Relaxed structures from a DFT study of a free-standing (100) film of 8 cation layers cut from tetragonal (P42/nmc) ZrO2; indexed on a 3.6 × 3.6 × 5.2 Å cell, 2×1 cell, bare

They can include metastable forms, forms that only their symmetry keeps from distorting, and reference structures, such as a clean host or a free molecule. Many lattices were held, and may come from another functional. Learned potentials proposed many of the starting structures, and made any amorphous part.

A film (64 O and 32 Zr atoms), relaxed in r2SCAN+rVV10:
96
Lattice="10.4077 0 0 0 7.1895 0 0 0 27.1" pbc="T T F"
O 0.326 1.815 7.018
O 5.53 1.815 7.018
O 0.326 5.41 7.018
O 5.53 5.41 7.018
O 2.77 1.816 7.082
O 7.973 1.816 7.082
O 2.77 5.411 7.082
O 7.973 5.411 7.082
Zr 1.467 0.018 7.401
Zr 6.671 0.018 7.401
Zr 1.467 3.613 7.401
Zr 6.671 3.613 7.401
Zr 4.13 1.816 8.571
Zr 9.334 1.816 8.571
Zr 4.13 5.411 8.571
Zr 9.334 5.411 8.571
O 0.064 0.018 8.843
O 5.268 0.018 8.843
O 0.064 3.613 8.843
O 5.268 3.613 8.843
O 2.746 0.018 8.963
O 7.949 0.018 8.963
O 2.746 3.613 8.963
O 7.949 3.613 8.963
O 3.725 1.815 10.715
O 8.929 1.815 10.715
O 3.725 5.41 10.715
O 8.929 5.41 10.715
O 1.2 1.815 10.842
O 6.404 1.815 10.842
O 1.2 5.41 10.842
O 6.404 5.41 10.842
Zr 2.227 0.017 11.04
Zr 7.431 0.017 11.04
Zr 2.227 3.612 11.04
Zr 7.431 3.612 11.04
Zr 4.932 1.815 12.372
Zr 10.136 1.815 12.372
Zr 4.932 5.409 12.372
Zr 10.136 5.409 12.372
O 0.769 0.017 12.583
O 5.973 0.017 12.583
O 0.769 3.612 12.583
O 5.973 3.612 12.583
O 3.447 0.018 12.662
O 8.651 0.018 12.662
O 3.447 3.613 12.662
O 8.651 3.613 12.662
O 4.339 1.815 14.434
O 9.543 1.815 14.434
O 4.339 5.41 14.434
O 9.543 5.41 14.434
O 1.814 1.816 14.513
O 7.018 1.816 14.513
O 1.814 5.41 14.513
O 7.018 5.41 14.513
Zr 2.855 0.018 14.725
Zr 8.059 0.018 14.725
Zr 2.855 3.613 14.725
Zr 8.059 3.613 14.725
Zr 0.357 1.815 16.056
Zr 5.561 1.815 16.056
Zr 0.357 5.41 16.056
Zr 5.561 5.41 16.056
O 1.385 0.018 16.254
O 6.588 0.018 16.254
O 1.385 3.613 16.254
O 6.588 3.613 16.254
O 4.064 0.018 16.382
O 9.268 0.018 16.382
O 4.064 3.613 16.382
O 9.268 3.613 16.382
O 5.051 1.815 18.135
O 10.255 1.815 18.135
O 5.051 5.41 18.135
O 10.255 5.41 18.135
O 2.53 1.815 18.255
O 7.734 1.815 18.255
O 2.53 5.41 18.255
O 7.734 5.41 18.255
Zr 3.669 0.017 18.528
Zr 8.873 0.017 18.528
Zr 3.669 3.612 18.528
Zr 8.873 3.612 18.528
Zr 1.129 1.816 19.697
Zr 6.333 1.816 19.697
Zr 1.129 5.411 19.697
Zr 6.333 5.411 19.697
O 5.033 0.017 20.015
O 10.237 0.017 20.015
O 5.033 3.612 20.015
O 10.237 3.612 20.015
O 2.272 0.018 20.082
O 7.476 0.018 20.082
O 2.272 3.613 20.082
O 7.476 3.613 20.082
